Relaxed structures from a DFT study of an adlayer of Al(CH3) on Ru(0001)

They can include metastable forms and reference structures, such as a clean host or a free molecule. Learned potentials proposed many of the starting structures, and made any amorphous part.

A slab (Al14C14H42Ru64), relaxed in rev-vdW-DF2 with the first 32 atoms held:
134
Lattice="10.8425 0 0 -5.4212 9.3898 0 0 0 25" pbc="T T F"
Ru 0 1.565 6
Ru 2.711 1.565 6
Ru 5.421 1.565 6
Ru 8.132 1.565 6
Ru -1.355 3.912 6
Ru 1.355 3.912 6
Ru 4.066 3.912 6
Ru 6.777 3.912 6
Ru -2.711 6.26 6
Ru 0 6.26 6
Ru 2.711 6.26 6
Ru 5.421 6.26 6
Ru -4.066 8.607 6
Ru -1.355 8.607 6
Ru 1.355 8.607 6
Ru 4.066 8.607 6
Ru 1.355 0.783 8.138
Ru 4.066 0.783 8.138
Ru 6.777 0.783 8.138
Ru 9.487 0.783 8.138
Ru 0 3.13 8.138
Ru 2.711 3.13 8.138
Ru 5.421 3.13 8.138
Ru 8.132 3.13 8.138
Ru -1.355 5.477 8.138
Ru 1.355 5.477 8.138
Ru 4.066 5.477 8.138
Ru 6.777 5.477 8.138
Ru -2.711 7.825 8.138
Ru 0 7.825 8.138
Ru 2.711 7.825 8.138
Ru 5.421 7.825 8.138
Ru -0.003 1.568 10.244
Ru 5.42 1.554 10.249
Ru -1.353 3.91 10.247
Ru 4.06 3.902 10.245
Ru 6.795 3.915 10.241
Ru 2.708 6.247 10.245
Ru -2.711 6.262 10.241
Ru -4.063 8.605 10.247
Ru 1.349 8.599 10.241
Ru 4.086 8.61 10.239
Ru 2.715 1.558 10.26
Ru 8.13 1.563 10.255
Ru 1.372 3.905 10.267
Ru 0.004 6.252 10.26
Ru 5.419 6.257 10.255
Ru -1.338 8.601 10.266
Ru 1.332 0.784 12.345
Ru 5.426 3.128 12.297
Ru 4.028 5.448 12.348
Ru -1.377 5.478 12.349
Ru 2.714 7.82 12.286
Ru 6.739 0.752 12.351
Ru 9.488 0.801 12.384
Ru -0.002 3.145 12.368
Ru 2.753 3.112 12.415
Ru 8.167 3.132 12.359
Ru 6.779 5.495 12.377
Ru -2.712 7.843 12.366
Ru 0.044 7.809 12.408
Ru 5.46 7.821 12.361
Ru 4.069 0.77 12.472
Ru 1.356 5.462 12.471
Al 6.747 3.862 14.309
Al 4.036 8.539 14.289
Al 7.969 1.516 14.353
Al 0.085 1.697 14.399
Al 4.335 2.39 14.422
Al -0.291 4.629 14.4
Al 5.263 6.176 14.357
Al -2.622 6.402 14.39
Al 1.625 7.089 14.402
Al -2.992 9.334 14.39
Al 2.693 4.556 14.473
Al -0.016 9.249 14.472
C -0.458 1.62 16.34
C 5.021 2.565 16.325
C 2.393 7.316 16.267
C 2.175 0.084 16.359
C -0.535 4.728 16.375
C -3.104 6.39 16.369
H 3.308 6.727 16.415
H 5.946 1.995 16.492
H 9.449 2.181 16.51
C 2.605 4.303 16.465
H -4.021 6.989 16.494
H 2.649 8.367 16.487
C -0.089 8.934 16.453
H 5.259 3.617 16.551
H -1.548 4.403 16.642
H -4.258 9.146 16.627
H 10.182 0.588 16.671
H 2.29 1.12 16.711
H 2.339 3.269 16.728
H 7.538 5.355 16.682
H -0.339 7.89 16.693
H -0.393 5.749 16.761
H 4.58 0.187 16.912
H 0.156 4.074 16.911
H 3.564 4.538 16.942
H 1.861 4.966 16.908
H -2.546 8.853 16.919
H 0.862 9.173 16.942
H 0.294 2.034 17.028
H -2.283 6.815 16.965
H 1.674 7.013 17.042
H 4.283 2.238 17.073
H 8.177 0.367 18.115
H 4.72 7.098 18.361
H 6.043 4.064 18.719
H 7.81 3.882 18.822
H 5.649 8.555 18.88
Al -3.681 6.401 19.054
C 5.486 7.481 19.053
C 8.2 0.557 19.2
C 6.95 4.452 19.211
H 1.163 6.868 19.242
H -1.889 8.298 19.214
H 8.972 1.324 19.382
H 2.647 5.905 19.376
H -1.123 6.697 19.384
H 7.229 1.018 19.457
C -2.022 7.285 19.629
C 2.036 6.67 19.886
H 5.139 7.336 20.097
H 6.864 4.182 20.279
Al 3.05 8.32 20.286
H -2.031 7.396 20.728
H 1.657 6.204 20.811
C 3.843 8.532 22.079
H 4.695 9.229 22.09
H 4.18 7.581 22.523
H 3.09 8.947 22.772

A slab (Al14C14H42Ru64), relaxed in rev-vdW-DF2 with the first 32 atoms held:
134
Lattice="10.8425 0 0 -5.4212 9.3898 0 0 0 25" pbc="T T F"
Ru 0 1.565 6
Ru 2.711 1.565 6
Ru 5.421 1.565 6
Ru 8.132 1.565 6
Ru -1.355 3.912 6
Ru 1.355 3.912 6
Ru 4.066 3.912 6
Ru 6.777 3.912 6
Ru -2.711 6.26 6
Ru 0 6.26 6
Ru 2.711 6.26 6
Ru 5.421 6.26 6
Ru -4.066 8.607 6
Ru -1.355 8.607 6
Ru 1.355 8.607 6
Ru 4.066 8.607 6
Ru 1.355 0.783 8.138
Ru 4.066 0.783 8.138
Ru 6.777 0.783 8.138
Ru 9.487 0.783 8.138
Ru 0 3.13 8.138
Ru 2.711 3.13 8.138
Ru 5.421 3.13 8.138
Ru 8.132 3.13 8.138
Ru -1.355 5.477 8.138
Ru 1.355 5.477 8.138
Ru 4.066 5.477 8.138
Ru 6.777 5.477 8.138
Ru -2.711 7.825 8.138
Ru 0 7.825 8.138
Ru 2.711 7.825 8.138
Ru 5.421 7.825 8.138
Ru -0.001 1.567 10.219
Ru 2.714 1.573 10.238
Ru -1.365 3.902 10.248
Ru 1.372 3.905 10.244
Ru 2.729 6.255 10.245
Ru -4.064 8.607 10.21
Ru -1.345 8.601 10.242
Ru 4.074 8.605 10.242
Ru 5.428 1.574 10.263
Ru 8.127 1.561 10.265
Ru 4.073 3.89 10.271
Ru 6.774 3.908 10.298
Ru -2.712 6.254 10.252
Ru 0.005 6.266 10.262
Ru 5.435 6.25 10.261
Ru 1.344 8.601 10.261
Ru 1.352 0.788 12.339
Ru 9.533 0.785 12.345
Ru 0.013 3.148 12.347
Ru 1.359 5.472 12.346
Ru 2.714 7.836 12.341
Ru 5.448 7.844 12.306
Ru -2.712 7.86 12.34
Ru 6.75 0.737 12.394
Ru 4.042 0.775 12.355
Ru 2.683 3.108 12.365
Ru 8.157 3.135 12.393
Ru -1.33 5.469 12.362
Ru 4.091 5.461 12.357
Ru -0.033 7.809 12.382
Ru 5.422 3.125 12.509
Ru 6.821 5.501 12.47
Al 8.181 1.51 14.3
Al 2.698 6.25 14.291
Al 4.165 8.611 14.35
Al 2.63 0.05 14.356
Al 5.261 1.409 14.441
Al 0.209 1.743 14.394
Al 3.892 3.852 14.44
Al 0.072 4.702 14.363
Al 5.475 6.409 14.377
Al -2.297 6.539 14.395
Al 1.287 8.455 14.44
Al 6.952 3.957 14.502
C 2.352 0.257 16.312
C 0.19 4.659 16.336
C 1.55 7.777 16.345
C 5.386 1.089 16.426
C -0.358 1.639 16.358
C 3.565 3.977 16.42
C -2.231 6.706 16.378
H 9.514 2.147 16.503
C 7.069 3.969 16.515
H 2.143 6.859 16.529
H 2.251 1.316 16.58
H -3.994 9.134 16.614
H 5.07 0.074 16.69
H 10.356 0.595 16.683
H 1.058 4.077 16.666
H 3.009 4.872 16.736
H -1.441 7.417 16.657
H 6.411 1.21 16.804
H 3.015 3.103 16.799
H 8.109 3.825 16.845
H -0.699 4.193 16.774
H 0.273 5.659 16.77
H -3.178 7.09 16.784
H 4.532 4.02 16.939
H 6.725 4.936 16.913
H -2.006 5.76 16.872
H 0.594 7.628 16.869
H 2.113 8.567 16.866
H -2.262 9.24 16.924
H 4.733 1.777 16.98
H 0.396 2.124 16.998
H 6.467 3.18 16.975
H 4.987 6.462 17.33
H 5.299 7.897 18.326
C 5.002 6.837 18.369
H 7.803 1.331 18.679
H 3.954 6.798 18.716
H 3.325 9.212 18.818
H -1.663 4.285 19.07
H 1.339 0.144 19.215
C 8.593 0.82 19.255
H 0.092 4.424 19.333
H 1.983 1.794 19.362
Al -0.607 1.905 19.358
H 4.865 3.52 19.393
C -0.806 3.848 19.606
Al 6.174 5.774 19.552
H -2.405 6.99 19.6
C 1.17 1.122 19.687
H 6.562 3.239 19.856
C 5.702 3.916 19.989
H 8.177 0.663 20.267
C -3.129 6.674 20.371
H -0.989 4.037 20.68
H 1.308 0.978 20.774
H -3.45 7.597 20.883
H 5.41 3.834 21.051
H -2.585 6.052 21.096

A slab (Al14C14H42Ru64), relaxed in rev-vdW-DF2 with the first 32 atoms held:
134
Lattice="10.8425 0 0 -5.4212 9.3898 0 0 0 25" pbc="T T F"
Ru 0 1.565 6
Ru 2.711 1.565 6
Ru 5.421 1.565 6
Ru 8.132 1.565 6
Ru -1.355 3.912 6
Ru 1.355 3.912 6
Ru 4.066 3.912 6
Ru 6.777 3.912 6
Ru -2.711 6.26 6
Ru 0 6.26 6
Ru 2.711 6.26 6
Ru 5.421 6.26 6
Ru -4.066 8.607 6
Ru -1.355 8.607 6
Ru 1.355 8.607 6
Ru 4.066 8.607 6
Ru 1.355 0.783 8.138
Ru 4.066 0.783 8.138
Ru 6.777 0.783 8.138
Ru 9.487 0.783 8.138
Ru 0 3.13 8.138
Ru 2.711 3.13 8.138
Ru 5.421 3.13 8.138
Ru 8.132 3.13 8.138
Ru -1.355 5.477 8.138
Ru 1.355 5.477 8.138
Ru 4.066 5.477 8.138
Ru 6.777 5.477 8.138
Ru -2.711 7.825 8.138
Ru 0 7.825 8.138
Ru 2.711 7.825 8.138
Ru 5.421 7.825 8.138
Ru 1.375 3.908 10.239
Ru 6.786 3.903 10.249
Ru -2.695 6.256 10.235
Ru 0.005 6.25 10.246
Ru 5.428 6.252 10.243
Ru -4.059 8.615 10.227
Ru -1.351 8.623 10.204
Ru 1.357 8.608 10.244
Ru 4.07 8.617 10.232
Ru -0.004 1.556 10.254
Ru 2.712 1.56 10.27
Ru 5.422 1.56 10.263
Ru 8.137 1.563 10.296
Ru -1.371 3.9 10.268
Ru 4.072 3.913 10.262
Ru 2.729 6.253 10.266
Ru 0.029 3.159 12.324
Ru 1.396 5.47 12.342
Ru 6.799 5.498 12.332
Ru -2.708 7.827 12.291
Ru -0.015 7.812 12.327
Ru 2.735 7.825 12.34
Ru 5.429 7.823 12.307
Ru 1.352 0.787 12.436
Ru 4.051 0.785 12.429
Ru 6.755 0.763 12.44
Ru 9.493 0.759 12.392
Ru 2.723 3.148 12.38
Ru 5.43 3.147 12.352
Ru 8.099 3.12 12.437
Ru -1.355 5.495 12.393
Ru 4.106 5.489 12.463
H -1.357 8.57 13.383
H 0.471 3.454 13.887
Al 0.139 6.237 14.308
Al 1.366 8.425 14.303
Al -4.141 8.51 14.315
Al 8.127 1.39 14.434
Al -0.07 1.644 14.395
Al 2.692 1.632 14.436
Al 5.377 1.699 14.386
Al -1.425 3.901 14.384
Al 5.786 4.569 14.396
Al 2.697 4.67 14.401
Al -2.767 6.299 14.367
Al 4.114 7.312 14.366
C -3.093 7.668 15.764
H -2.173 8.254 15.92
C -0.502 2.923 16.057
H 0.107 3.847 16.146
C 0.591 7.439 16.072
C 4.415 7.544 16.327
C 8.181 0.909 16.399
C 5.202 1.689 16.389
C 6.252 4.591 16.38
C 2.687 4.754 16.396
H -0.289 6.838 16.398
H 0.254 8.441 16.395
H 1.287 0.837 16.535
C 2.214 1.425 16.452
H 7.051 3.846 16.523
H 5.068 8.41 16.507
H -1.447 3.075 16.621
H 7.476 0.139 16.742
H 9.181 0.56 16.674
H 4.437 2.4 16.722
H 6.633 5.584 16.651
H 1.425 7.124 16.712
H -3.542 7.434 16.736
H 4.915 0.706 16.79
H 1.697 4.59 16.838
H 3.018 5.735 16.75
H 4.931 6.677 16.754
H 6.128 1.983 16.881
H 2.153 2.453 16.859
H 3.369 4.024 16.854
H 3.502 7.713 16.916
H 2.954 0.873 17.04
H 7.967 1.79 17.02
H 5.383 4.328 16.998
Al 0.307 2.247 17.854
H -1.731 5.519 17.92
H 5.387 9.041 18.362
H 0.63 4.742 18.709
H -2.435 6.955 18.693
C -2.282 5.871 18.81
C -0.149 0.623 18.858
H 7.972 2.452 19.135
C 0.827 3.719 19.057
Al 6.888 4.851 19.093
H 9.663 0.673 19.247
H 5.122 6.782 19.233
H 6.204 2.327 19.272
H 1.895 3.666 19.328
H 4.312 5.199 19.275
C 7.076 2.941 19.55
C 5.21 5.749 19.604
H 0.522 0.624 19.736
H -1.608 5.724 19.671
H 0.259 3.577 19.993
H 7.17 2.867 20.649
H 5.153 5.803 20.706

A slab (Al14C14H42Ru64), relaxed in rev-vdW-DF2 with the first 32 atoms held:
134
Lattice="10.8425 0 0 -5.4212 9.3898 0 0 0 25" pbc="T T F"
Ru 0 1.565 6
Ru 2.711 1.565 6
Ru 5.421 1.565 6
Ru 8.132 1.565 6
Ru -1.355 3.912 6
Ru 1.355 3.912 6
Ru 4.066 3.912 6
Ru 6.777 3.912 6
Ru -2.711 6.26 6
Ru 0 6.26 6
Ru 2.711 6.26 6
Ru 5.421 6.26 6
Ru -4.066 8.607 6
Ru -1.355 8.607 6
Ru 1.355 8.607 6
Ru 4.066 8.607 6
Ru 1.355 0.783 8.138
Ru 4.066 0.783 8.138
Ru 6.777 0.783 8.138
Ru 9.487 0.783 8.138
Ru 0 3.13 8.138
Ru 2.711 3.13 8.138
Ru 5.421 3.13 8.138
Ru 8.132 3.13 8.138
Ru -1.355 5.477 8.138
Ru 1.355 5.477 8.138
Ru 4.066 5.477 8.138
Ru 6.777 5.477 8.138
Ru -2.711 7.825 8.138
Ru 0 7.825 8.138
Ru 2.711 7.825 8.138
Ru 5.421 7.825 8.138
Ru 5.446 1.542 10.247
Ru 0.041 1.571 10.21
Ru 1.398 3.891 10.186
Ru 6.804 3.867 10.212
Ru 2.735 6.237 10.247
Ru -2.67 6.266 10.21
Ru -1.313 8.586 10.186
Ru 4.093 8.562 10.212
Ru 2.701 1.565 10.302
Ru 8.101 1.583 10.275
Ru -1.385 3.937 10.261
Ru 4.054 3.92 10.302
Ru -0.009 6.259 10.301
Ru 5.391 6.278 10.275
Ru -4.096 8.632 10.261
Ru 1.343 8.616 10.302
Ru 9.505 0.759 12.197
Ru 0.034 3.202 12.205
Ru 6.795 5.454 12.198
Ru -2.677 7.897 12.205
Ru 4.071 0.699 12.269
Ru 1.36 5.395 12.269
Ru 2.758 7.808 12.349
Ru 5.468 3.114 12.35
Ru 6.748 0.803 12.616
Ru 1.299 0.861 12.571
Ru 2.701 3.099 12.607
Ru 8.183 3.16 12.609
Ru 4.038 5.498 12.614
Ru -1.411 5.556 12.57
Ru -0.009 7.794 12.608
Ru 5.472 7.855 12.61
Al -0.932 1.977 14.175
Al 4.326 2.018 14.248
Al -3.643 6.671 14.177
Al 1.617 6.714 14.249
Al 5.757 4.641 14.26
Al 3.048 9.336 14.259
H 0.99 3.781 14.475
H -0.245 4.514 14.531
H -1.719 8.476 14.474
H -2.956 9.208 14.528
Al 6.981 2.305 14.61
Al 4.27 7 14.611
Al 3.133 4.488 14.719
Al 0.424 9.183 14.721
Al -2.045 4.321 14.823
Al -4.757 9.016 14.824
Al 1.672 2.134 14.882
Al -1.039 6.829 14.88
C 0.017 3.508 15.002
C -2.693 8.202 15.001
C 9.221 0.943 15.971
C 4.187 1.036 15.998
C 6.51 5.639 15.973
C 1.477 5.731 15.998
H 0.102 3.615 16.071
H 1.633 4.663 16.13
H -2.608 8.309 16.07
H -1.076 9.357 16.13
H 3.107 1.085 16.172
H -0.687 1.466 16.23
H 0.397 5.782 16.17
H -3.397 6.161 16.231
H 8.44 1.467 16.52
H 6.664 4.676 16.468
H 5.729 6.164 16.521
H 3.954 9.37 16.466
C 6.666 2.5 16.62
C 3.843 4.11 16.629
C 3.956 7.195 16.62
C 1.132 8.805 16.632
H 4.657 1.506 16.858
H 5.749 3.031 16.852
H 3.855 3.058 16.892
C -1.748 4.24 16.896
H 4.807 4.528 16.906
H 1.946 6.201 16.859
H 3.038 7.726 16.851
H 1.144 7.753 16.894
C -4.457 8.935 16.895
H 2.096 9.222 16.91
C 1.536 2.369 16.995
C -1.175 7.063 16.995
H 6.579 1.526 17.097
H 7.464 3.017 17.142
H 3.87 6.221 17.096
H 4.754 7.712 17.141
H 1.883 0.071 17.167
H -1.569 3.195 17.182
H -0.829 4.766 17.167
H -4.279 7.891 17.182
H 0.571 1.965 17.33
H 1.518 3.423 17.297
H 3.129 4.555 17.331
H -2.14 6.659 17.33
H -1.193 8.117 17.297
H 0.418 9.249 17.334
H 2.291 1.904 17.642
H -2.523 4.636 17.564
H -0.421 6.597 17.642
H -5.232 9.332 17.562

A slab (Ru64), relaxed in rev-vdW-DF2 with the first 32 atoms held:
64
Lattice="10.8425 0 0 -5.4212 9.3898 0 0 0 25" pbc="T T F"
Ru 0 1.565 6
Ru 2.711 1.565 6
Ru 5.421 1.565 6
Ru 8.132 1.565 6
Ru -1.355 3.912 6
Ru 1.355 3.912 6
Ru 4.066 3.912 6
Ru 6.777 3.912 6
Ru -2.711 6.26 6
Ru 0 6.26 6
Ru 2.711 6.26 6
Ru 5.421 6.26 6
Ru -4.066 8.607 6
Ru -1.355 8.607 6
Ru 1.355 8.607 6
Ru 4.066 8.607 6
Ru 1.355 0.783 8.138
Ru 4.066 0.783 8.138
Ru 6.777 0.783 8.138
Ru 9.487 0.783 8.138
Ru 0 3.13 8.138
Ru 2.711 3.13 8.138
Ru 5.421 3.13 8.138
Ru 8.132 3.13 8.138
Ru -1.355 5.477 8.138
Ru 1.355 5.477 8.138
Ru 4.066 5.477 8.138
Ru 6.777 5.477 8.138
Ru -2.711 7.825 8.138
Ru 0 7.825 8.138
Ru 2.711 7.825 8.138
Ru 5.421 7.825 8.138
Ru 0.007 1.561 10.269
Ru 2.718 1.561 10.269
Ru 5.429 1.561 10.27
Ru 8.139 1.561 10.269
Ru -1.348 3.908 10.268
Ru 1.362 3.908 10.269
Ru 4.072 3.908 10.268
Ru 6.783 3.909 10.269
Ru -2.704 6.256 10.269
Ru 0.007 6.256 10.269
Ru 2.718 6.256 10.27
Ru 5.429 6.255 10.269
Ru -4.059 8.604 10.268
Ru -1.348 8.603 10.27
Ru 1.362 8.603 10.268
Ru 4.073 8.603 10.27
Ru 1.358 0.781 12.333
Ru 4.068 0.781 12.332
Ru 6.779 0.781 12.332
Ru 9.492 0.782 12.332
Ru 0.003 3.128 12.333
Ru 2.714 3.128 12.333
Ru 5.424 3.129 12.333
Ru 8.134 3.128 12.333
Ru -1.353 5.476 12.333
Ru 1.358 5.474 12.332
Ru 4.069 5.476 12.333
Ru 6.78 5.475 12.333
Ru -2.708 7.823 12.333
Ru 0.003 7.823 12.331
Ru 2.714 7.823 12.332
Ru 5.424 7.823 12.333
